Relaxed structures: P-3m1 SnS2(0001) on Fm-3m Cs2ZrCl6(111)

4 cells of SnS2(0001) on 1 of Cs2ZrCl6(111), with [2-1-10] along [10-1]; the film is strained by −0.4% and −0.4% in the plane and +0.8% along its normal. The learned potential PET-MAD placed the film on the substrate, for up to three pairs of terminations. DFT then relaxed up to 6 Å on each side of the interface, with the rest of the substrate held and the rest of the film rigid, and the same atoms of each slab alone.

The interface (24 Cl, 8 Cs, 32 S, 16 Sn and 4 Zr atoms), relaxed in r2SCAN+rVV10:
84
Lattice="7.2954 0 0 -3.6477 6.318 0 0 0 60.48" pbc="T T F"
Cl 1.757 1.02 7.87
Cl 5.531 1.021 7.872
Cs 0.005 4.214 7.921
Cl 3.645 4.29 7.867
Zr -0.002 0.004 9.263
Cl -0.002 2.005 10.729
Cl -1.916 5.317 10.724
Cl 1.91 5.316 10.724
Cs 3.65 2.111 10.829
Cs 0 0 13.813
Cl 3.648 0.086 13.873
Cl 1.898 3.116 13.873
Cl 5.397 3.116 13.873
Zr 3.648 2.106 15.302
Cl 1.898 1.096 16.73
Cl 5.397 1.096 16.73
Cl 3.648 4.127 16.73
Cs 0 4.212 16.791
Cs 3.648 2.106 19.769
Cl 0 2.192 19.83
Cl -1.75 5.222 19.83
Cl 1.75 5.222 19.83
Zr 0 4.212 21.258
Cs 0 0 22.747
Cl -1.75 3.202 22.687
Cl 1.75 3.202 22.687
Cl 0 6.232 22.687
Cs -0.008 4.165 25.723
Cl 1.73 0.954 25.81
Cl 5.549 0.956 25.808
Cl 3.638 4.261 25.8
Zr 3.637 6.261 27.273
Cs 3.636 2.047 28.581
Cl -0.01 1.979 28.665
Cl -1.893 5.235 28.656
Cl 1.869 5.237 28.654
S 1.814 0.957 31.786
S 5.436 0.957 31.786
S -0.023 4.11 31.766
S 3.625 4.095 31.785
Sn -0.022 2.01 33.238
Sn -1.84 5.158 33.238
Sn 1.795 5.157 33.239
Sn 3.625 2.003 33.286
S 1.791 3.061 34.728
S 5.46 3.061 34.727
S -0.023 6.203 34.726
S 3.625 6.214 34.697
S 1.8 0.942 37.762
S 5.448 0.942 37.762
S -0.024 4.101 37.762
S 3.624 4.101 37.762
Sn -0.024 1.995 39.233
Sn 3.624 1.995 39.233
Sn -1.848 5.154 39.233
Sn 1.8 5.154 39.233
S 1.8 3.048 40.703
S 5.448 3.048 40.703
S -0.024 6.207 40.703
S 3.624 6.207 40.703
S 1.8 0.942 43.736
S 5.448 0.942 43.736
S -0.024 4.101 43.736
S 3.624 4.101 43.736
Sn -0.024 1.995 45.207
Sn 3.624 1.995 45.207
Sn -1.848 5.154 45.207
Sn 1.8 5.154 45.207
S 1.8 3.048 46.678
S 5.448 3.048 46.678
S -0.024 6.207 46.678
S 3.624 6.207 46.678
S 1.8 0.945 49.691
S 5.447 0.945 49.691
S -0.024 4.104 49.691
S 3.623 4.104 49.691
Sn -0.021 1.998 51.161
Sn 3.627 1.998 51.161
Sn -1.845 5.157 51.161
Sn 1.803 5.157 51.161
S 1.803 3.051 52.631
S 5.451 3.051 52.631
S -0.021 6.21 52.631
S 3.627 6.21 52.631

The strained slab of P-3m1 SnS2(0001) alone (32 S and 16 Sn atoms), relaxed in r2SCAN+rVV10:
48
Lattice="7.2954 0 0 -3.6477 6.318 0 0 0 34.56" pbc="T T F"
S 1.796 0.919 6.873
S 5.443 0.92 6.873
S -0.028 4.078 6.872
S 3.619 4.077 6.871
Sn -0.026 1.974 8.342
Sn 3.621 1.973 8.342
Sn -1.851 5.132 8.341
Sn 1.796 5.132 8.341
S 1.796 3.025 9.811
S 5.444 3.024 9.812
S -0.029 6.182 9.812
S 3.619 6.183 9.811
S 1.795 0.919 12.82
S 5.443 0.919 12.82
S -0.029 4.078 12.82
S 3.619 4.078 12.82
Sn -0.029 1.972 14.291
Sn 3.619 1.972 14.291
Sn -1.852 5.131 14.291
Sn 1.795 5.131 14.291
S 1.795 3.025 15.761
S 5.443 3.025 15.761
S -0.028 6.184 15.761
S 3.619 6.184 15.761
S 1.795 0.919 18.794
S 5.443 0.919 18.794
S -0.029 4.078 18.794
S 3.619 4.078 18.794
Sn -0.029 1.972 20.265
Sn 3.619 1.972 20.265
Sn -1.852 5.131 20.265
Sn 1.795 5.131 20.265
S 1.795 3.025 21.735
S 5.443 3.025 21.735
S -0.028 6.184 21.735
S 3.619 6.184 21.735
S 1.795 0.922 24.749
S 5.443 0.922 24.749
S -0.029 4.081 24.749
S 3.619 4.081 24.749
Sn -0.026 1.975 26.218
Sn 3.622 1.975 26.218
Sn -1.85 5.134 26.218
Sn 1.798 5.134 26.218
S 1.798 3.028 27.689
S 5.446 3.028 27.689
S -0.025 6.187 27.689
S 3.622 6.187 27.689
